Relaxed surfaces of CoTe2 (P-3m1)

Miller indices refer to the conventional cell with roughly a = 3.8 Å, c = 5.4 Å. A slab's termination, or an adsorbate's site, needn't be the most stable one. Unless it was free, the lattice is the bulk crystal's, which may come from another functional.

A (0001) slab (2 Co and 4 Te atoms), relaxed in r2SCAN:
6
Lattice="3.7477 0 0 -1.8739 3.2456 0 0 0 22.4379" pbc="T T F"
Te 1.874 1.082 7.004
Co 0 0 8.383
Te 0 2.164 9.698
Te 1.874 1.082 12.74
Co 0 0 14.055
Te 0 2.164 15.434

A (0001) slab with O added as an adsorbate (6 Co, 1 O and 12 Te atoms), relaxed in r2SCAN with the first 9 atoms held:
19
Lattice="0 6.4912 0 -5.6216 3.2456 0 0 0 22.4379" pbc="T T F"
Te -1.874 1.082 5.754
Te -3.748 4.327 5.754
Te 0 4.327 5.754
Co 0 0 7.133
Co -1.874 3.246 7.133
Co -3.748 6.491 7.133
Te -3.748 2.164 8.448
Te 0 2.164 8.448
Te -1.874 5.409 8.448
Te -1.874 1.211 11.302
Te -3.674 4.448 11.544
Te -0.074 4.448 11.544
Co -0.037 0.191 12.744
Co -3.71 6.682 12.744
Co -1.874 3.132 12.888
Te -5.461 5.496 14.16
Te -3.909 8.741 14.16
Te -1.874 6.115 14.366
O -1.874 4.203 14.465

A (0001) slab with O added as an adsorbate (6 Co, 1 O and 12 Te atoms), relaxed in r2SCAN with the first 9 atoms held:
19
Lattice="0 6.4912 0 -5.6216 3.2456 0 0 0 22.4379" pbc="T T F"
Te -1.874 1.082 5.754
Te -3.748 4.327 5.754
Te 0 4.327 5.754
Co 0 0 7.133
Co -1.874 3.246 7.133
Co -3.748 6.491 7.133
Te -3.748 2.164 8.448
Te 0 2.164 8.448
Te -1.874 5.409 8.448
Te -1.935 1.117 11.257
Te -0.174 4.34 11.879
Te -3.846 4.471 11.879
Co -2.058 2.912 12.883
Co -3.551 6.818 12.883
Co -0.334 0.193 12.992
Te -4.036 2.33 14.322
Te -0.457 2.125 14.605
Te -2.069 5.824 14.605
O -1.618 0.934 15.753

A (0001) slab with O added as an adsorbate (6 Co, 1 O and 12 Te atoms), relaxed in r2SCAN with the first 9 atoms held:
19
Lattice="0 6.4912 0 -5.6216 3.2456 0 0 0 22.4379" pbc="T T F"
Te -1.874 1.082 5.754
Te -3.748 4.327 5.754
Te 0 4.327 5.754
Co 0 0 7.133
Co -1.874 3.246 7.133
Co -3.748 6.491 7.133
Te -3.748 2.164 8.448
Te 0 2.164 8.448
Te -1.874 5.409 8.448
Te -1.869 1.085 11.489
Te -3.753 4.331 11.489
Te 0 4.321 11.489
Co -1.91 3.267 12.849
Co 0 6.449 12.849
Co -3.711 6.512 12.849
Te 0 2.164 14.09
Te -3.748 2.164 14.231
Te -1.874 5.409 14.231
O 0 2.164 15.908

A (0001) slab (6 Co and 12 Te atoms), relaxed in r2SCAN with the first 9 atoms held:
18
Lattice="0 6.4912 0 -5.6216 3.2456 0 0 0 22.4379" pbc="T T F"
Te -1.874 1.082 5.754
Te -3.748 4.327 5.754
Te 0 4.327 5.754
Co 0 0 7.133
Co -1.874 3.246 7.133
Co -3.748 6.491 7.133
Te -3.748 2.164 8.448
Te 0 2.164 8.448
Te -1.874 5.409 8.448
Te -3.747 4.3 11.464
Te 0 4.3 11.464
Te -1.874 7.547 11.465
Co -1.874 3.215 12.791
Co -3.748 6.462 12.79
Co -5.621 9.707 12.79
Te -0.001 2.136 14.156
Te -1.874 5.383 14.154
Te -3.747 8.628 14.156

A (0001) slab with O2H added as an adsorbate (6 Co, 1 H, 2 O and 12 Te atoms), relaxed in r2SCAN with the first 9 atoms held:
21
Lattice="0 6.4912 0 -5.6216 3.2456 0 0 0 22.4379" pbc="T T F"
Te -1.874 1.082 5.754
Te -3.748 4.327 5.754
Te 0 4.327 5.754
Co 0 0 7.133
Co -1.874 3.246 7.133
Co -3.748 6.491 7.133
Te -3.748 2.164 8.448
Te 0 2.164 8.448
Te -1.874 5.409 8.448
Te -1.883 1.095 11.45
Te -3.769 4.317 11.455
Te -5.618 7.563 11.455
Co -1.879 3.186 12.827
Co -5.582 3.275 12.827
Co -3.802 6.519 12.825
Te -1.883 5.396 13.898
Te -0.001 2.165 14.2
Te -3.761 8.659 14.196
O -1.894 5.214 15.947
O -1.921 6.541 16.513
H -2.851 6.613 16.778
